Relaxed crystal structures

ThBe2Si2 (I4/mmm), relaxed in r2SCAN+rVV10:
{"group": "I4/mmm", "cell": {"a": 3.94, "c": 10.04}, "sites": [["Th", "2a", 0, 0, 0], ["Be", "4d", 0, 0.5, 0.25], ["Si", "4e", 0, 0, 0.3698]]}

ThAu2Si2 (I4/mmm), relaxed in r2SCAN+rVV10:
{"group": "I4/mmm", "cell": {"a": 4.342, "c": 10.056}, "sites": [["Th", "2a", 0, 0, 0], ["Au", "4d", 0, 0.5, 0.25], ["Si", "4e", 0, 0, 0.3855]]}

ThReSi3 (I4mm), relaxed in r2SCAN+rVV10:
{"group": "I4mm", "cell": {"a": 4.25, "c": 10.113}, "sites": [["Th", "2a", 0, 0, 0], ["Re", "2a", 0, 0, 0.6624], ["Si", "2a", 0, 0, 0.4301], ["Si", "4b", 0, 0.5, 0.2704]]}

Th2SiI2 (P-3m1), relaxed in rev-vdW-DF2:
{"group": "P-3m1", "cell": {"a": 4.27, "c": 10.834}, "sites": [["Si", "1a", 0, 0, 0], ["Th", "2d", "1/3", "2/3", 0.1423], ["I", "2d", "1/3", "2/3", 0.6564]]}

ThIrBeSi2 (I4mm), relaxed in r2SCAN+rVV10:
{"group": "I4mm", "cell": {"a": 4.13, "c": 9.782}, "sites": [["Th", "2a", 0, 0, 0], ["Ir", "2a", 0, 0, 0.6447], ["Be", "2a", 0, 0, 0.4097], ["Si", "4b", 0, 0.5, 0.2661]]}

ThIrBeSi2 (I4mm), relaxed in rev-vdW-DF2:
{"group": "I4mm", "cell": {"a": 4.157, "c": 9.704}, "sites": [["Th", "2a", 0, 0, 0], ["Ir", "2a", 0, 0, 0.6412], ["Be", "2a", 0, 0, 0.4047], ["Si", "4b", 0, 0.5, 0.2641]]}

ThCuBeSi2 (I-4m2), relaxed in r2SCAN+rVV10:
{"group": "I-4m2", "cell": {"a": 4.032, "c": 9.828}, "sites": [["Th", "2a", 0, 0, 0], ["Cu", "2c", 0, 0.5, 0.25], ["Be", "2d", 0, 0.5, 0.75], ["Si", "4e", 0, 0, 0.3765]]}
